Relaxed structures: Fm-3m LiCl(100) on Ia-3 In2O3(100)

8 cells of LiCl(100) on 1 of In2O3(100), with [010] along [001]; the film is strained by −0.1% and −0.1% in the plane and +0.3% along its normal. The learned potential PET-MAD placed the film on the substrate, for up to three pairs of terminations. DFT then relaxed up to 6 Å on each side of the interface, with the rest of the substrate held and the rest of the film rigid, and the same atoms of each slab alone.

The strained slab of Fm-3m LiCl(100) alone (64 Cl and 64 Li atoms), relaxed in r2SCAN+rVV10:
128
Lattice="10.1503 0 0 0 10.1503 0 0 0 32" pbc="T T F"
Cl 1.685 0.926 7.048
Cl 9.302 3.47 7.044
Cl 1.701 5.998 7.047
Cl 6.751 5.995 7.044
Cl 4.229 8.543 7.046
Cl 9.303 8.527 7.046
Cl 6.773 0.929 7.051
Cl 4.225 3.455 7.051
Li 4.227 0.932 7.229
Li 9.3 0.932 7.231
Li 1.691 3.462 7.237
Li 6.766 3.483 7.236
Li 4.224 6.001 7.228
Li 9.304 5.999 7.231
Li 1.688 8.542 7.231
Li 6.762 8.545 7.231
Li 1.69 0.925 9.578
Li 6.765 0.926 9.579
Li 4.223 3.464 9.584
Li 9.303 3.467 9.58
Li 1.692 6.003 9.578
Li 6.76 6.004 9.579
Li 4.226 8.541 9.579
Li 9.303 8.538 9.578
Cl 4.228 0.924 9.656
Cl 9.303 0.924 9.654
Cl 1.687 3.463 9.659
Cl 6.763 3.463 9.658
Cl 4.228 6 9.655
Cl 9.301 6.002 9.654
Cl 1.69 8.538 9.655
Cl 6.766 8.537 9.653
Cl 1.689 0.926 12.179
Li 4.227 0.926 12.179
Cl 6.764 0.926 12.179
Li 9.302 0.926 12.179
Li 1.689 3.464 12.179
Cl 4.227 3.464 12.179
Li 6.764 3.464 12.179
Cl 9.302 3.464 12.179
Cl 1.689 6.001 12.179
Li 4.227 6.001 12.179
Cl 6.764 6.001 12.179
Li 9.302 6.001 12.179
Li 1.689 8.539 12.179
Cl 4.227 8.539 12.179
Li 6.764 8.539 12.179
Cl 9.302 8.539 12.179
Li 1.689 0.926 14.729
Cl 4.227 0.926 14.729
Li 6.764 0.926 14.729
Cl 9.302 0.926 14.729
Cl 1.689 3.464 14.729
Li 4.227 3.464 14.729
Cl 6.764 3.464 14.729
Li 9.302 3.464 14.729
Li 1.689 6.001 14.729
Cl 4.227 6.001 14.729
Li 6.764 6.001 14.729
Cl 9.302 6.001 14.729
Cl 1.689 8.539 14.729
Li 4.227 8.539 14.729
Cl 6.764 8.539 14.729
Li 9.302 8.539 14.729
Cl 1.689 0.926 17.278
Li 4.227 0.926 17.278
Cl 6.764 0.926 17.278
Li 9.302 0.926 17.278
Li 1.689 3.464 17.278
Cl 4.227 3.464 17.278
Li 6.764 3.464 17.278
Cl 9.302 3.464 17.278
Cl 1.689 6.001 17.278
Li 4.227 6.001 17.278
Cl 6.764 6.001 17.278
Li 9.302 6.001 17.278
Li 1.689 8.539 17.278
Cl 4.227 8.539 17.278
Li 6.764 8.539 17.278
Cl 9.302 8.539 17.278
Li 1.689 0.926 19.827
Cl 4.227 0.926 19.827
Li 6.764 0.926 19.827
Cl 9.302 0.926 19.827
Cl 1.689 3.464 19.827
Li 4.227 3.464 19.827
Cl 6.764 3.464 19.827
Li 9.302 3.464 19.827
Li 1.689 6.001 19.827
Cl 4.227 6.001 19.827
Li 6.764 6.001 19.827
Cl 9.302 6.001 19.827
Cl 1.689 8.539 19.827
Li 4.227 8.539 19.827
Cl 6.764 8.539 19.827
Li 9.302 8.539 19.827
Cl 1.689 0.925 22.348
Cl 6.764 0.925 22.348
Cl 4.226 3.462 22.348
Cl 9.302 3.462 22.348
Cl 1.689 6 22.348
Cl 6.764 6 22.348
Cl 4.226 8.537 22.348
Cl 9.302 8.537 22.348
Li 4.236 0.932 22.414
Li 9.311 0.932 22.414
Li 1.698 3.47 22.414
Li 6.774 3.47 22.414
Li 4.236 6.007 22.414
Li 9.311 6.007 22.414
Li 1.698 8.545 22.414
Li 6.774 8.545 22.414
Li 1.692 0.93 24.78
Li 6.767 0.93 24.78
Li 4.23 3.468 24.78
Li 9.305 3.468 24.78
Li 1.692 6.005 24.78
Li 6.767 6.005 24.78
Li 4.23 8.543 24.78
Li 9.305 8.543 24.78
Cl 4.229 0.926 24.956
Cl 9.305 0.926 24.956
Cl 1.692 3.463 24.956
Cl 6.767 3.463 24.956
Cl 4.229 6.001 24.956
Cl 9.305 6.001 24.956
Cl 1.692 8.538 24.956
Cl 6.767 8.538 24.956
